Relaxed surfaces of Ta5Ge3 (I4/mcm)

Miller indices refer to the conventional cell with roughly a = 6.6 Å, c = 12.0 Å. A slab's termination, or an adsorbate's site, needn't be the most stable one. Unless it was free, the lattice is the bulk crystal's, which may come from another functional.

A (310) slab (24 Ge and 40 Ta atoms), relaxed in RPBE:
64
Lattice="12.1743 0 0 -6.0872 10.5931 0 0 0 22.2164" pbc="T T F"
Ge 0 2.126 7.297
Ge 6.087 4.249 7.544
Ge 0 5.837 7.484
Ge 6.087 0.469 7.677
Ge -3.218 8.549 7.824
Ge 3.218 8.549 7.824
Ta 4.248 2.386 7.898
Ta 7.927 2.386 7.898
Ta 3.84 5.838 7.872
Ta 8.334 5.838 7.872
Ta 6.087 8.527 7.948
Ta 0 8.415 7.983
Ta 1.803 0.491 8.385
Ta 10.372 0.491 8.385
Ta -1.854 3.812 8.466
Ta 1.854 3.812 8.466
Ge 6.087 6.352 9.35
Ta -1.845 6.72 9.603
Ta 1.845 6.72 9.603
Ta -1.849 10.186 9.616
Ta 1.849 10.186 9.616
Ta 6.087 2.148 9.951
Ge 6.087 10.114 9.959
Ta 0 2.148 10.123
Ge 0 4.812 10.094
Ge 3.029 2.097 10.209
Ge 9.145 2.097 10.209
Ta 4.283 4.577 10.312
Ta 7.891 4.577 10.312
Ta -4.275 8.165 10.404
Ta 4.275 8.165 10.404
Ge 0 8.376 10.589
Ge 6.087 0.099 11.627
Ta 1.812 0.309 11.813
Ta 10.362 0.309 11.813
Ta -1.804 3.897 11.904
Ta 1.804 3.897 11.904
Ge -3.058 6.377 12.007
Ge 3.058 6.377 12.007
Ge 6.087 3.663 12.123
Ta 6.087 6.326 12.093
Ta 0 6.327 12.265
Ge 6.087 8.953 12.257
Ta 4.242 1.755 12.614
Ta 7.932 1.755 12.614
Ta -1.849 8.881 12.6
Ta 1.849 8.881 12.6
Ge 0 2.122 12.866
Ta 4.233 4.663 13.75
Ta 7.941 4.663 13.75
Ta -4.285 7.983 13.831
Ta 4.285 7.983 13.831
Ta 6.087 0.059 14.233
Ta 2.247 2.636 14.344
Ta 9.927 2.636 14.344
Ta -1.839 6.089 14.318
Ta 1.839 6.089 14.318
Ta 6.087 10.541 14.268
Ge -3.218 10.518 14.393
Ge 3.218 10.518 14.393
Ge 0 8.006 14.539
Ge 6.087 2.637 14.732
Ge 0 4.226 14.672
Ge 6.087 6.348 14.919

A (310) slab with O added as an adsorbate (24 Ge, 1 O and 40 Ta atoms), relaxed in RPBE with the first 32 atoms held:
65
Lattice="12.1743 0 0 -6.0872 10.5931 0 0 0 22.2164" pbc="T T F"
Ge 0 2.126 6.047
Ge 0 5.837 6.234
Ge 6.087 4.249 6.294
Ge 6.087 0.469 6.427
Ta 4.248 2.386 6.648
Ta 7.927 2.386 6.648
Ta 3.84 5.838 6.622
Ta 8.334 5.838 6.622
Ge -3.218 8.549 6.574
Ge 3.218 8.549 6.574
Ta 0 8.415 6.733
Ta 6.087 8.527 6.698
Ta 1.803 0.491 7.135
Ta 10.372 0.491 7.135
Ta -1.854 3.812 7.216
Ta 1.854 3.812 7.216
Ge 6.087 6.352 8.1
Ta -1.845 6.72 8.353
Ta 1.845 6.72 8.353
Ta -1.849 10.186 8.366
Ta 1.849 10.186 8.366
Ta 6.087 2.148 8.701
Ge 6.087 10.114 8.709
Ge 0 4.812 8.844
Ta 0 2.148 8.873
Ge 3.029 2.097 8.959
Ge 9.145 2.097 8.959
Ta 4.283 4.577 9.062
Ta 7.891 4.577 9.062
Ta -4.275 8.165 9.154
Ta 4.275 8.165 9.154
Ge 0 8.376 9.339
Ge 6.111 0.096 10.392
Ta 1.819 0.29 10.559
Ta 10.351 0.307 10.559
Ta -1.785 3.898 10.671
Ta 1.805 3.893 10.662
Ge 3.063 6.365 10.743
Ta 6.066 6.334 10.833
Ge -3.049 6.375 10.789
Ge 6.073 3.656 10.873
Ta 0.034 6.334 11.013
Ge 6.068 8.957 10.993
Ta 4.246 1.712 11.321
Ta -1.87 8.882 11.311
Ta 1.863 8.878 11.324
Ta 7.94 1.796 11.391
Ge 0.017 2.078 11.614
Ta 4.261 4.687 12.51
Ta 7.874 4.682 12.527
Ta -4.303 8.009 12.552
Ta 4.281 7.985 12.585
Ta 6.321 0.045 13.006
Ta 6.091 10.509 13.024
Ta 2.337 2.599 13.071
Ta 9.972 2.686 13.131
Ta -1.808 5.917 13.102
Ta 1.886 6.247 13.084
Ge 0.208 4.229 13.228
Ge -3.237 10.481 13.153
Ge 3.221 10.551 13.154
Ge -0.148 8.011 13.314
Ge 5.759 2.579 13.505
Ge 6.093 6.382 13.686
O 9.236 4.346 14.052

A (310) slab (24 Ge and 40 Ta atoms), relaxed in RPBE with the first 32 atoms held:
64
Lattice="12.1743 0 0 -6.0872 10.5931 0 0 0 22.2164" pbc="T T F"
Ge 0 2.126 6.047
Ge 0 5.837 6.234
Ge 6.087 4.249 6.294
Ge 6.087 0.469 6.427
Ta 4.248 2.386 6.648
Ta 7.927 2.386 6.648
Ta 3.84 5.838 6.622
Ta 8.334 5.838 6.622
Ge -3.218 8.549 6.574
Ge 3.218 8.549 6.574
Ta 0 8.415 6.733
Ta 6.087 8.527 6.698
Ta 1.803 0.491 7.135
Ta 10.372 0.491 7.135
Ta -1.854 3.812 7.216
Ta 1.854 3.812 7.216
Ge 6.087 6.352 8.1
Ta -1.845 6.72 8.353
Ta 1.845 6.72 8.353
Ta -1.849 10.186 8.366
Ta 1.849 10.186 8.366
Ta 6.087 2.148 8.701
Ge 6.087 10.114 8.709
Ge 0 4.812 8.844
Ta 0 2.148 8.873
Ge 3.029 2.097 8.959
Ge 9.145 2.097 8.959
Ta 4.283 4.577 9.062
Ta 7.891 4.577 9.062
Ta -4.275 8.165 9.154
Ta 4.275 8.165 9.154
Ge 0 8.376 9.339
Ge 6.081 0.097 10.41
Ta 1.796 0.314 10.559
Ta 10.365 0.308 10.558
Ta -1.803 3.908 10.649
Ta 1.797 3.891 10.656
Ge 3.061 6.358 10.75
Ta 6.08 6.318 10.842
Ge -3.056 6.381 10.754
Ge 6.078 3.654 10.878
Ta 0.002 6.332 11.015
Ge 6.08 8.948 11.011
Ta 7.942 1.771 11.337
Ta -1.874 8.891 11.347
Ta 1.883 8.868 11.303
Ta 4.22 1.724 11.386
Ge -0.018 2.126 11.613
Ta 4.223 4.645 12.504
Ta 7.95 4.664 12.493
Ta 4.29 7.942 12.581
Ta -4.284 7.986 12.578
Ta 6.476 0.057 13.023
Ta 6.065 10.551 13.013
Ta 2.222 2.618 13.087
Ta 9.911 2.657 13.092
Ta -1.84 6.089 13.065
Ta 1.839 6.135 13.072
Ge -3.301 10.505 13.147
Ge 3.226 10.514 13.151
Ge -0.066 8.042 13.281
Ge 0.011 4.239 13.391
Ge 5.975 2.618 13.474
Ge 6.099 6.327 13.674
